Relaxed structures from a DFT study of these cases:
- a 2-atom W cluster on bare β-Si3N4(0001)
- a single W adatom on bare β-Si3N4(0001)
- a 3-atom W cluster on bare β-Si3N4(0001)
- a 4-atom W cluster on bare β-Si3N4(0001)
- a 5-atom W cluster on bare β-Si3N4(0001)
- a 6-atom W cluster on bare β-Si3N4(0001)

They can include metastable forms and reference structures, such as a clean host or a free molecule. Learned potentials proposed many of the starting structures, and made any amorphous part.

A slab (H18N60Si45W6), relaxed in r2SCAN+rVV10 with the first 60 atoms held:
129
Lattice="13.1581 0 0 -6.5791 11.3953 0 0 0 25.8" pbc="T T F"
H 10.907 0.976 2
H 6.859 1.36 2
H 1.971 1.461 2
H 4.328 4.775 2
H 0.28 5.159 2
H 8.55 5.26 2
H -2.251 8.573 2
H 6.859 8.957 2
H 1.971 9.058 2
H 4.547 1.866 2.36
H -0.658 2.726 2.36
H 9.269 3.005 2.36
H -2.032 5.664 2.36
H 5.922 6.525 2.36
H 2.69 6.803 2.36
H 4.547 9.463 2.36
H -0.657 10.323 2.36
H -3.889 10.601 2.36
N 8.772 0 3.197
Si 10.487 0.212 3.197
Si 7.731 1.379 3.197
Si 1.52 2.207 3.197
N -0.204 2.392 3.197
N 4.609 2.426 3.197
N 8.752 2.779 3.197
N 2.193 3.798 3.197
Si 3.908 4.011 3.197
Si 1.152 5.177 3.197
Si 8.099 6.006 3.197
N -1.97 6.225 3.197
N 6.376 6.19 3.197
N 2.173 6.577 3.197
N -4.386 7.597 3.197
Si -2.672 7.809 3.197
Si 7.731 8.975 3.197
Si 1.52 9.804 3.197
N -0.204 9.989 3.197
N 4.609 10.023 3.197
N -4.406 10.375 3.197
N 4.386 0 4.649
N 10.985 1.02 4.649
N 1.97 1.372 4.649
N 6.782 1.406 4.649
Si 5.059 1.591 4.649
Si -1.152 2.42 4.649
Si 9.251 3.586 4.649
N -2.193 3.798 4.649
N 4.406 4.818 4.649
N 0.203 5.205 4.649
N 8.549 5.171 4.649
Si -1.52 5.39 4.649
Si 5.427 6.218 4.649
Si 2.672 7.384 4.649
N 4.386 7.597 4.649
N -2.173 8.617 4.649
N 1.97 8.969 4.649
N 6.782 9.003 4.649
Si 5.059 9.188 4.649
Si -1.152 10.017 4.649
Si -3.908 11.183 4.649
N -4.444 10.356 6.05
Si 10.521 0.198 6.083
Si 7.779 1.391 6.059
Si 1.485 2.248 6.074
N -0.228 2.367 6.107
N 4.592 2.409 6.083
N 8.779 2.796 6.101
N 2.2 3.827 6.127
Si 3.917 4.013 6.121
Si 1.156 5.219 6.088
Si 8.092 5.989 6.119
N -1.913 6.203 6.124
N 6.362 6.182 6.111
N 2.182 6.62 6.121
N 8.775 7.583 6.127
Si -2.648 7.756 6.12
Si 7.721 8.928 6.072
Si 1.521 9.784 6.137
N -0.214 9.995 6.074
N 4.668 10.015 6.125
N 2.215 11.378 6.154
N 6.78 1.38 7.447
Si -4.047 11.208 7.445
N 10.9 1.076 7.544
N 2.005 1.411 7.486
Si 5.093 1.582 7.495
Si -1.219 9.945 7.463
Si 9.327 3.636 7.558
N -2.135 3.806 7.64
N 4.471 4.715 7.62
N 0.256 5.128 7.567
N 8.612 5.208 7.553
Si 5.42 6.201 7.589
N 4.409 7.592 7.619
N -2.238 8.615 7.551
N 1.963 8.991 7.633
N 6.842 8.975 7.594
Si -1.096 2.421 7.673
Si -1.485 5.426 7.699
Si 2.674 7.388 7.667
Si 5.074 9.193 7.659
N -2.263 11.384 7.655
Si 10.366 0.042 8.765
Si 1.449 5.144 8.784
Si -5.107 8.946 8.797
N -0.204 10.057 8.808
Si 7.635 1.538 8.937
N 8.706 2.859 8.948
Si 1.49 2.154 9.014
N 4.557 2.16 9.032
N -0.139 2.316 9.036
N 6.475 6.205 8.973
N 2.268 6.509 9.037
N 4.519 10.028 9.02
N -4.369 10.441 8.983
Si 8.232 5.916 9.122
N -1.931 6.269 9.054
Si 1.466 9.779 9.145
Si 4.044 3.865 9.163
Si -2.422 7.845 9.217
N 8.698 0.116 9.275
N 2.275 3.72 9.259
N -4.3 7.596 9.334
W 3.695 0.298 9.694
W 5.996 4.985 10.371
W -0.978 10.378 10.493
W 6.023 1.852 10.644
W 7.868 3.593 10.628
W 7.636 0.171 11.25

A slab (H18N60Si45W6, net moment 2 μB), relaxed in r2SCAN+rVV10 with the first 60 atoms held:
129
Lattice="13.1581 0 0 -6.5791 11.3953 0 0 0 25.8" pbc="T T F"
H 10.907 0.976 2
H 6.859 1.36 2
H 1.971 1.461 2
H 4.328 4.775 2
H 0.28 5.159 2
H 8.55 5.26 2
H -2.251 8.573 2
H 6.859 8.957 2
H 1.971 9.058 2
H 4.547 1.866 2.36
H -0.658 2.726 2.36
H 9.269 3.005 2.36
H -2.032 5.664 2.36
H 5.922 6.525 2.36
H 2.69 6.803 2.36
H 4.547 9.463 2.36
H -0.657 10.323 2.36
H -3.889 10.601 2.36
N 8.772 0 3.197
Si 10.487 0.212 3.197
Si 7.731 1.379 3.197
Si 1.52 2.207 3.197
N -0.204 2.392 3.197
N 4.609 2.426 3.197
N 8.752 2.779 3.197
N 2.193 3.798 3.197
Si 3.908 4.011 3.197
Si 1.152 5.177 3.197
Si 8.099 6.006 3.197
N -1.97 6.225 3.197
N 6.376 6.19 3.197
N 2.173 6.577 3.197
N -4.386 7.597 3.197
Si -2.672 7.809 3.197
Si 7.731 8.975 3.197
Si 1.52 9.804 3.197
N -0.204 9.989 3.197
N 4.609 10.023 3.197
N -4.406 10.375 3.197
N 4.386 0 4.649
N 10.985 1.02 4.649
N 1.97 1.372 4.649
N 6.782 1.406 4.649
Si 5.059 1.591 4.649
Si -1.152 2.42 4.649
Si 9.251 3.586 4.649
N -2.193 3.798 4.649
N 4.406 4.818 4.649
N 0.203 5.205 4.649
N 8.549 5.171 4.649
Si -1.52 5.39 4.649
Si 5.427 6.218 4.649
Si 2.672 7.384 4.649
N 4.386 7.597 4.649
N -2.173 8.617 4.649
N 1.97 8.969 4.649
N 6.782 9.003 4.649
Si 5.059 9.188 4.649
Si -1.152 10.017 4.649
Si -3.908 11.183 4.649
Si 10.516 0.2 6.083
Si 7.778 1.389 6.06
Si 1.489 2.235 6.09
N -0.226 2.358 6.108
N 4.593 2.41 6.078
N 8.775 2.796 6.099
N 2.2 3.82 6.127
Si 3.915 4.013 6.119
Si 1.164 5.214 6.083
Si 8.084 5.988 6.116
N -1.916 6.203 6.122
N 6.358 6.189 6.111
N 2.179 6.62 6.118
N 8.772 7.582 6.124
Si -2.656 7.753 6.094
Si 7.719 8.932 6.073
Si 1.515 9.782 6.142
N -0.225 9.984 6.096
N 4.665 10.019 6.12
N -4.433 10.348 6.052
N 2.211 11.376 6.149
N 6.781 1.375 7.449
N 10.887 1.077 7.543
N 2.012 1.394 7.5
Si 5.095 1.578 7.483
N -2.242 8.603 7.544
Si -1.2 9.941 7.513
Si -4.031 11.194 7.455
Si 9.326 3.633 7.556
N -2.133 3.793 7.621
N 4.461 4.731 7.61
N 0.259 5.13 7.558
N 8.605 5.207 7.55
Si 5.402 6.216 7.582
N 4.394 7.605 7.61
N 1.943 8.996 7.638
N 6.832 8.984 7.592
Si -1.088 2.405 7.679
Si -1.469 5.391 7.669
Si 2.66 7.398 7.667
Si 5.06 9.205 7.657
N -2.25 11.374 7.665
Si 10.341 0.048 8.766
Si 1.453 5.139 8.779
Si -5.137 8.976 8.808
Si 7.631 1.561 8.939
N -0.241 9.99 8.908
N 4.553 2.198 8.994
N -0.13 2.305 9.033
N 8.708 2.874 8.952
N -1.939 6.205 9.047
N 6.442 6.231 8.972
N 2.257 6.514 9.033
Si -2.552 7.711 9.041
N 4.51 10.04 9.016
N -4.34 10.428 9.002
Si 1.506 2.119 9.075
Si 8.176 5.887 9.116
Si 4.027 3.887 9.151
Si 1.466 9.756 9.188
N 8.675 0.127 9.284
N 2.268 3.725 9.254
N -4.325 7.586 9.29
W 3.687 0.394 9.696
W 5.961 5.013 10.381
W 5.982 1.95 10.621
W 7.849 3.644 10.618
W -0.986 10.495 10.591
W 7.576 0.269 11.261

A slab (H18N60Si45W6), relaxed in r2SCAN+rVV10 with the first 60 atoms held:
129
Lattice="13.1581 0 0 -6.5791 11.3953 0 0 0 25.8" pbc="T T F"
H 10.907 0.976 2
H 6.859 1.36 2
H 1.971 1.461 2
H 4.328 4.775 2
H 0.28 5.159 2
H 8.55 5.26 2
H -2.251 8.573 2
H 6.859 8.957 2
H 1.971 9.058 2
H 4.547 1.866 2.36
H -0.658 2.726 2.36
H 9.269 3.005 2.36
H -2.032 5.664 2.36
H 5.922 6.525 2.36
H 2.69 6.803 2.36
H 4.547 9.463 2.36
H -0.657 10.323 2.36
H -3.889 10.601 2.36
N 8.772 0 3.197
Si 10.487 0.212 3.197
Si 7.731 1.379 3.197
Si 1.52 2.207 3.197
N -0.204 2.392 3.197
N 4.609 2.426 3.197
N 8.752 2.779 3.197
N 2.193 3.798 3.197
Si 3.908 4.011 3.197
Si 1.152 5.177 3.197
Si 8.099 6.006 3.197
N -1.97 6.225 3.197
N 6.376 6.19 3.197
N 2.173 6.577 3.197
N -4.386 7.597 3.197
Si -2.672 7.809 3.197
Si 7.731 8.975 3.197
Si 1.52 9.804 3.197
N -0.204 9.989 3.197
N 4.609 10.023 3.197
N -4.406 10.375 3.197
N 4.386 0 4.649
N 10.985 1.02 4.649
N 1.97 1.372 4.649
N 6.782 1.406 4.649
Si 5.059 1.591 4.649
Si -1.152 2.42 4.649
Si 9.251 3.586 4.649
N -2.193 3.798 4.649
N 4.406 4.818 4.649
N 0.203 5.205 4.649
N 8.549 5.171 4.649
Si -1.52 5.39 4.649
Si 5.427 6.218 4.649
Si 2.672 7.384 4.649
N 4.386 7.597 4.649
N -2.173 8.617 4.649
N 1.97 8.969 4.649
N 6.782 9.003 4.649
Si 5.059 9.188 4.649
Si -1.152 10.017 4.649
Si -3.908 11.183 4.649
Si 7.779 1.406 6.049
N -4.422 10.353 6.037
Si 10.502 0.188 6.095
Si 1.482 2.213 6.104
N -0.241 2.364 6.116
N 4.658 2.46 6.087
N 8.746 2.833 6.111
N 2.214 3.784 6.114
Si 3.914 4.02 6.086
Si 1.172 5.173 6.092
Si 8.067 5.986 6.09
N -1.931 6.213 6.115
N 6.328 6.154 6.139
N 2.181 6.593 6.13
N 8.763 7.573 6.126
Si -2.667 7.789 6.101
Si 7.72 8.95 6.125
Si 1.517 9.808 6.108
N -0.203 10.001 6.068
N 4.656 10.002 6.144
N 2.199 11.393 6.104
Si -3.923 11.212 7.4
N 4.375 0.066 7.476
N 10.818 1.093 7.506
N 1.972 1.371 7.526
N 6.814 1.377 7.487
Si 5.136 1.623 7.514
N 0.225 4.962 7.502
N -2.208 8.674 7.494
Si -1.191 10.052 7.477
Si -1.218 2.406 7.582
N 4.348 4.769 7.638
N 8.64 5.231 7.559
Si -1.458 5.357 7.569
Si 2.631 7.41 7.649
N 1.929 9.007 7.592
N 6.88 9.015 7.649
Si 9.225 3.586 7.663
N -2.204 3.816 7.706
Si 5.427 6.214 7.704
N 4.368 7.618 7.721
Si 5.133 9.214 7.68
Si 7.907 1.37 8.787
Si 3.774 3.668 8.808
Si 8.023 6.254 8.776
N -1.621 6.439 8.922
N -4.096 10.355 8.872
N -0.298 10.36 8.885
Si 10.358 0.283 9.028
N -0.218 2.085 8.972
N 4.58 2.232 9.034
N 8.727 2.734 9.025
Si 1.123 5.043 9.023
N 6.434 6.232 9.037
N 1.889 6.603 8.983
N 4.839 10.279 9.005
Si -2.503 7.962 9.105
Si 1.302 9.718 9.078
Si 1.506 1.901 9.167
N -4.242 7.611 9.243
Si 7.862 9.075 9.163
N 2.157 3.624 9.281
N 2.099 11.321 9.251
W -0.002 7.079 9.747
W 3.918 0.209 9.78
W 12.604 0.349 9.782
W -0.971 9.357 10.501
W -4.963 11.06 10.626
W -2.547 10.614 11.904

A slab (H18N60Si45W6), relaxed in r2SCAN+rVV10 with the first 60 atoms held:
129
Lattice="13.1581 0 0 -6.5791 11.3953 0 0 0 25.8" pbc="T T F"
H 10.907 0.976 2
H 6.859 1.36 2
H 1.971 1.461 2
H 4.328 4.775 2
H 0.28 5.159 2
H 8.55 5.26 2
H -2.251 8.573 2
H 6.859 8.957 2
H 1.971 9.058 2
H 4.547 1.866 2.36
H -0.658 2.726 2.36
H 9.269 3.005 2.36
H -2.032 5.664 2.36
H 5.922 6.525 2.36
H 2.69 6.803 2.36
H 4.547 9.463 2.36
H -0.657 10.323 2.36
H -3.889 10.601 2.36
N 8.772 0 3.197
Si 10.487 0.212 3.197
Si 7.731 1.379 3.197
Si 1.52 2.207 3.197
N -0.204 2.392 3.197
N 4.609 2.426 3.197
N 8.752 2.779 3.197
N 2.193 3.798 3.197
Si 3.908 4.011 3.197
Si 1.152 5.177 3.197
Si 8.099 6.006 3.197
N -1.97 6.225 3.197
N 6.376 6.19 3.197
N 2.173 6.577 3.197
N -4.386 7.597 3.197
Si -2.672 7.809 3.197
Si 7.731 8.975 3.197
Si 1.52 9.804 3.197
N -0.204 9.989 3.197
N 4.609 10.023 3.197
N -4.406 10.375 3.197
N 4.386 0 4.649
N 10.985 1.02 4.649
N 1.97 1.372 4.649
N 6.782 1.406 4.649
Si 5.059 1.591 4.649
Si -1.152 2.42 4.649
Si 9.251 3.586 4.649
N -2.193 3.798 4.649
N 4.406 4.818 4.649
N 0.203 5.205 4.649
N 8.549 5.171 4.649
Si -1.52 5.39 4.649
Si 5.427 6.218 4.649
Si 2.672 7.384 4.649
N 4.386 7.597 4.649
N -2.173 8.617 4.649
N 1.97 8.969 4.649
N 6.782 9.003 4.649
Si 5.059 9.188 4.649
Si -1.152 10.017 4.649
Si -3.908 11.183 4.649
N -4.413 10.325 6.041
Si 10.512 0.202 6.083
Si 7.759 1.411 6.094
Si 1.484 2.226 6.098
N -0.228 2.368 6.107
N 4.613 2.417 6.077
N 8.764 2.805 6.11
N 2.198 3.808 6.117
Si 3.909 4.014 6.108
Si 1.163 5.2 6.078
Si 8.076 5.974 6.125
N -1.917 6.212 6.119
N 6.354 6.199 6.113
N 2.161 6.62 6.112
N 8.781 7.567 6.134
Si -2.66 7.763 6.069
Si 7.713 8.923 6.101
Si 1.498 9.812 6.073
N -0.242 9.982 6.135
N 4.641 10.019 6.108
N 2.193 11.391 6.136
Si -4.046 11.177 7.436
N 10.909 1.064 7.54
N 1.987 1.376 7.51
N 6.797 1.379 7.53
Si 5.103 1.59 7.489
N 0.252 5.13 7.546
Si 9.303 3.605 7.596
N -2.153 3.794 7.615
N 4.415 4.776 7.571
N 8.556 5.185 7.578
Si -1.466 5.373 7.648
Si 5.387 6.238 7.589
Si 2.651 7.392 7.647
N 4.364 7.622 7.58
N -2.236 8.613 7.553
N 1.92 9.01 7.565
N 6.828 9.023 7.584
Si 5.079 9.204 7.639
Si -1.18 9.955 7.613
Si -1.091 2.41 7.679
N -2.24 11.382 7.661
Si 10.413 0.036 8.784
Si 1.421 5.187 8.786
Si -2.758 7.537 8.785
Si 1.411 10.005 8.815
N 4.419 2.246 8.924
N -0.149 2.321 9.038
N 8.795 2.748 8.995
N -1.912 6.202 9.041
N 6.35 6.285 9.009
N 2.174 6.596 9.035
N 4.53 10.003 9.015
N -4.29 10.411 9.008
Si 7.639 1.49 9.098
Si 1.491 2.148 9.118
Si 3.993 3.959 9.102
Si 8.061 5.93 9.123
Si 7.775 9.031 9.063
N -0.242 10.074 9.098
N 2.235 3.785 9.248
N -4.378 7.595 9.241
N 8.748 0.046 9.277
W 3.555 0.408 9.632
W 5.902 4.961 10.462
W 5.737 2.118 10.555
W 7.988 3.788 10.557
W -1.074 11.063 10.75
W 6.444 3.526 12.435

A slab (H18N60Si45W6, net moment 2 μB), relaxed in r2SCAN+rVV10 with the first 60 atoms held:
129
Lattice="13.1581 0 0 -6.5791 11.3953 0 0 0 25.8" pbc="T T F"
H 10.907 0.976 2
H 6.859 1.36 2
H 1.971 1.461 2
H 4.328 4.775 2
H 0.28 5.159 2
H 8.55 5.26 2
H -2.251 8.573 2
H 6.859 8.957 2
H 1.971 9.058 2
H 4.547 1.866 2.36
H -0.658 2.726 2.36
H 9.269 3.005 2.36
H -2.032 5.664 2.36
H 5.922 6.525 2.36
H 2.69 6.803 2.36
H 4.547 9.463 2.36
H -0.657 10.323 2.36
H -3.889 10.601 2.36
N 8.772 0 3.197
Si 10.487 0.212 3.197
Si 7.731 1.379 3.197
Si 1.52 2.207 3.197
N -0.204 2.392 3.197
N 4.609 2.426 3.197
N 8.752 2.779 3.197
N 2.193 3.798 3.197
Si 3.908 4.011 3.197
Si 1.152 5.177 3.197
Si 8.099 6.006 3.197
N -1.97 6.225 3.197
N 6.376 6.19 3.197
N 2.173 6.577 3.197
N -4.386 7.597 3.197
Si -2.672 7.809 3.197
Si 7.731 8.975 3.197
Si 1.52 9.804 3.197
N -0.204 9.989 3.197
N 4.609 10.023 3.197
N -4.406 10.375 3.197
N 4.386 0 4.649
N 10.985 1.02 4.649
N 1.97 1.372 4.649
N 6.782 1.406 4.649
Si 5.059 1.591 4.649
Si -1.152 2.42 4.649
Si 9.251 3.586 4.649
N -2.193 3.798 4.649
N 4.406 4.818 4.649
N 0.203 5.205 4.649
N 8.549 5.171 4.649
Si -1.52 5.39 4.649
Si 5.427 6.218 4.649
Si 2.672 7.384 4.649
N 4.386 7.597 4.649
N -2.173 8.617 4.649
N 1.97 8.969 4.649
N 6.782 9.003 4.649
Si 5.059 9.188 4.649
Si -1.152 10.017 4.649
Si -3.908 11.183 4.649
N 8.792 0.031 6.135
Si 10.514 0.208 6.136
Si 7.736 1.407 6.124
Si 1.49 2.219 6.096
N -0.228 2.426 6.082
N 4.598 2.426 6.082
N 8.747 2.826 6.125
N 2.203 3.795 6.126
Si 3.905 4.009 6.079
Si 1.156 5.175 6.099
Si 8.062 5.96 6.096
N 6.333 6.119 6.134
N -1.933 6.234 6.114
N 2.183 6.581 6.104
N 8.758 7.541 6.105
Si -2.688 7.79 6.089
Si 7.75 8.938 6.085
Si 1.547 9.832 6.103
N -0.195 9.995 6.071
N 4.664 10.018 6.136
N -4.421 10.363 6.051
N 1.925 1.384 7.528
N 6.738 1.381 7.525
Si 5.073 1.617 7.537
Si -1.167 2.573 7.534
N 0.202 5.015 7.514
N -2.323 8.712 7.47
N 2.085 9.027 7.52
Si -1.187 9.979 7.474
Si -3.988 11.211 7.458
N 4.347 0.007 7.64
N 10.962 1.105 7.585
N 4.346 4.763 7.617
N 8.577 5.188 7.605
Si -1.464 5.474 7.619
Si 2.69 7.414 7.566
N 4.41 7.566 7.648
N 6.891 8.953 7.558
Si 5.161 9.125 7.572
Si 9.216 3.554 7.664
N -2.238 3.908 7.719
Si 5.438 6.163 7.688
Si 3.707 3.699 8.79
Si 7.999 6.266 8.793
N -0.2 9.775 8.847
N -0.256 2.29 8.927
N 8.811 2.452 8.937
N -1.536 6.632 8.943
N 1.963 6.627 8.906
N 4.447 2.249 9.007
Si 1.091 5.126 9.048
N 5.034 10.049 9.025
N -4.314 10.425 8.954
Si 9.848 1.073 9.086
N 6.406 6.241 9.061
Si -2.544 8.068 9.115
Si 7.735 9.023 9.131
Si 1.532 9.66 9.075
Si 7.356 1.294 9.223
Si 1.413 2.004 9.159
N 2.01 11.331 9.227
N 2.11 3.716 9.3
N -4.28 7.636 9.26
W 12.184 0.451 9.419
W 0.224 7.3 9.67
W 3.896 0.166 9.797
W -1.267 9.866 10.483
W -5.17 11.277 10.614
W 6 9.776 10.731

A slab (H18N60Si45W6), relaxed in PBEsol with the first 60 atoms held:
129
Lattice="13.1581 0 0 -6.5791 11.3953 0 0 0 25.8" pbc="T T F"
H 10.907 0.976 2
H 6.859 1.36 2
H 1.971 1.461 2
H 4.328 4.775 2
H 0.28 5.159 2
H 8.55 5.26 2
H -2.251 8.573 2
H 6.859 8.957 2
H 1.971 9.058 2
H 4.547 1.866 2.36
H -0.658 2.726 2.36
H 9.269 3.005 2.36
H -2.032 5.664 2.36
H 5.922 6.525 2.36
H 2.69 6.803 2.36
H 4.547 9.463 2.36
H -0.657 10.323 2.36
H -3.889 10.601 2.36
N 8.772 0 3.197
Si 10.487 0.212 3.197
Si 7.731 1.379 3.197
Si 1.52 2.207 3.197
N -0.204 2.392 3.197
N 4.609 2.426 3.197
N 8.752 2.779 3.197
N 2.193 3.798 3.197
Si 3.908 4.011 3.197
Si 1.152 5.177 3.197
Si 8.099 6.006 3.197
N -1.97 6.225 3.197
N 6.376 6.19 3.197
N 2.173 6.577 3.197
N -4.386 7.597 3.197
Si -2.672 7.809 3.197
Si 7.731 8.975 3.197
Si 1.52 9.804 3.197
N -0.204 9.989 3.197
N 4.609 10.023 3.197
N -4.406 10.375 3.197
N 4.386 0 4.649
N 10.985 1.02 4.649
N 1.97 1.372 4.649
N 6.782 1.406 4.649
Si 5.059 1.591 4.649
Si -1.152 2.42 4.649
Si 9.251 3.586 4.649
N -2.193 3.798 4.649
N 4.406 4.818 4.649
N 0.203 5.205 4.649
N 8.549 5.171 4.649
Si -1.52 5.39 4.649
Si 5.427 6.218 4.649
Si 2.672 7.384 4.649
N 4.386 7.597 4.649
N -2.173 8.617 4.649
N 1.97 8.969 4.649
N 6.782 9.003 4.649
Si 5.059 9.188 4.649
Si -1.152 10.017 4.649
Si -3.908 11.183 4.649
Si 10.526 0.202 6.093
Si 7.78 1.384 6.06
Si 1.49 2.249 6.081
N -0.227 2.364 6.113
N 4.583 2.415 6.08
N 8.783 2.789 6.104
N 2.196 3.833 6.142
Si 3.913 4.025 6.13
Si 1.148 5.222 6.099
Si 8.097 5.982 6.129
N -1.914 6.202 6.131
N 6.364 6.183 6.118
N 2.182 6.621 6.129
N 8.774 7.581 6.143
Si -2.648 7.76 6.127
Si 7.712 8.923 6.084
N -0.21 9.994 6.08
N 4.669 10.014 6.132
N -4.445 10.348 6.052
Si 1.527 9.774 6.151
N 2.22 11.373 6.175
N 6.772 1.374 7.442
N 2.016 1.41 7.492
Si 5.084 1.588 7.492
Si -1.213 9.947 7.477
Si -4.045 11.201 7.451
N 10.902 1.088 7.555
Si 9.334 3.62 7.566
N 4.473 4.716 7.635
N 0.243 5.134 7.583
N 8.623 5.198 7.562
Si 5.432 6.196 7.607
N 4.414 7.586 7.639
N -2.24 8.615 7.567
N 6.833 8.985 7.612
Si -1.073 2.423 7.693
N -2.128 3.8 7.659
Si -1.503 5.429 7.714
Si 2.675 7.376 7.683
N 1.963 8.982 7.652
Si 5.059 9.197 7.672
N -2.261 11.383 7.666
Si 10.34 0.052 8.77
Si 1.456 5.126 8.793
Si -5.105 8.942 8.813
N -0.195 10.062 8.828
Si 7.607 1.535 8.943
Si 1.523 2.128 9.05
N 4.551 2.16 9.037
N 8.7 2.853 8.967
N 6.498 6.171 8.992
N 4.478 10.021 9.039
N -4.353 10.446 9.012
N -0.117 2.311 9.062
N -1.982 6.256 9.079
N 2.278 6.498 9.065
Si 4.055 3.878 9.19
Si 8.275 5.896 9.152
Si -2.425 7.861 9.244
Si 1.485 9.768 9.186
N 8.676 0.127 9.313
N 2.286 3.711 9.292
N -4.297 7.597 9.377
W 3.692 0.312 9.68
W 6.022 4.958 10.392
W -0.972 10.401 10.499
W 5.989 1.869 10.636
W 7.879 3.563 10.648
W 7.62 0.199 11.267

A slab (H18N60Si45W6), relaxed in rev-vdW-DF2 with the first 60 atoms held:
129
Lattice="13.1581 0 0 -6.5791 11.3953 0 0 0 25.8" pbc="T T F"
H 10.907 0.976 2
H 6.859 1.36 2
H 1.971 1.461 2
H 4.328 4.775 2
H 0.28 5.159 2
H 8.55 5.26 2
H -2.251 8.573 2
H 6.859 8.957 2
H 1.971 9.058 2
H 4.547 1.866 2.36
H -0.658 2.726 2.36
H 9.269 3.005 2.36
H -2.032 5.664 2.36
H 5.922 6.525 2.36
H 2.69 6.803 2.36
H 4.547 9.463 2.36
H -0.657 10.323 2.36
H -3.889 10.601 2.36
N 8.772 0 3.197
Si 10.487 0.212 3.197
Si 7.731 1.379 3.197
Si 1.52 2.207 3.197
N -0.204 2.392 3.197
N 4.609 2.426 3.197
N 8.752 2.779 3.197
N 2.193 3.798 3.197
Si 3.908 4.011 3.197
Si 1.152 5.177 3.197
Si 8.099 6.006 3.197
N -1.97 6.225 3.197
N 6.376 6.19 3.197
N 2.173 6.577 3.197
N -4.386 7.597 3.197
Si -2.672 7.809 3.197
Si 7.731 8.975 3.197
Si 1.52 9.804 3.197
N -0.204 9.989 3.197
N 4.609 10.023 3.197
N -4.406 10.375 3.197
N 4.386 0 4.649
N 10.985 1.02 4.649
N 1.97 1.372 4.649
N 6.782 1.406 4.649
Si 5.059 1.591 4.649
Si -1.152 2.42 4.649
Si 9.251 3.586 4.649
N -2.193 3.798 4.649
N 4.406 4.818 4.649
N 0.203 5.205 4.649
N 8.549 5.171 4.649
Si -1.52 5.39 4.649
Si 5.427 6.218 4.649
Si 2.672 7.384 4.649
N 4.386 7.597 4.649
N -2.173 8.617 4.649
N 1.97 8.969 4.649
N 6.782 9.003 4.649
Si 5.059 9.188 4.649
Si -1.152 10.017 4.649
Si -3.908 11.183 4.649
Si 10.524 0.201 6.099
Si 7.776 1.388 6.068
Si 1.488 2.244 6.09
N -0.23 2.363 6.12
N 4.587 2.412 6.089
N 8.779 2.794 6.111
N 2.196 3.829 6.142
Si 3.915 4.022 6.135
Si 1.148 5.221 6.104
Si 8.096 5.983 6.133
N -1.913 6.201 6.136
N 6.362 6.183 6.123
N 2.183 6.62 6.133
N 8.776 7.582 6.144
Si -2.644 7.762 6.135
Si 7.716 8.926 6.089
N -0.214 9.998 6.087
N 4.67 10.014 6.138
N -4.441 10.353 6.061
Si 1.525 9.778 6.152
N 2.216 11.377 6.17
N 2.006 1.412 7.512
N 6.777 1.376 7.463
Si 5.088 1.593 7.509
Si -1.207 9.947 7.493
Si -4.048 11.204 7.467
N 10.899 1.079 7.569
Si 9.325 3.624 7.579
N 4.472 4.715 7.644
N 0.247 5.135 7.592
N 8.613 5.202 7.575
Si 5.429 6.196 7.615
N 4.412 7.589 7.643
N -2.232 8.612 7.582
N 6.839 8.983 7.621
Si -1.084 2.419 7.702
N -2.134 3.801 7.661
Si -1.497 5.427 7.721
Si 2.673 7.38 7.689
N 1.962 8.986 7.654
Si 5.068 9.197 7.684
N -2.261 11.386 7.685
Si 10.365 0.057 8.815
Si 1.437 5.141 8.828
Si -5.127 8.947 8.854
N -0.195 10.062 8.855
Si 7.616 1.531 8.967
N 8.699 2.858 8.988
N 6.484 6.18 9.013
N -4.356 10.445 9.028
Si 1.506 2.131 9.078
N 4.562 2.168 9.059
N -0.136 2.315 9.082
N -1.965 6.251 9.096
N 2.276 6.509 9.079
N 4.498 10.018 9.063
Si 4.052 3.884 9.208
Si 8.262 5.902 9.167
Si 1.489 9.751 9.202
N 8.687 0.119 9.334
N 2.277 3.719 9.305
Si -2.414 7.854 9.269
N -4.299 7.599 9.39
W 3.69 0.316 9.72
W 6.006 4.985 10.44
W -0.977 10.384 10.541
W 6.005 1.864 10.687
W 7.884 3.59 10.684
W 7.633 0.178 11.319
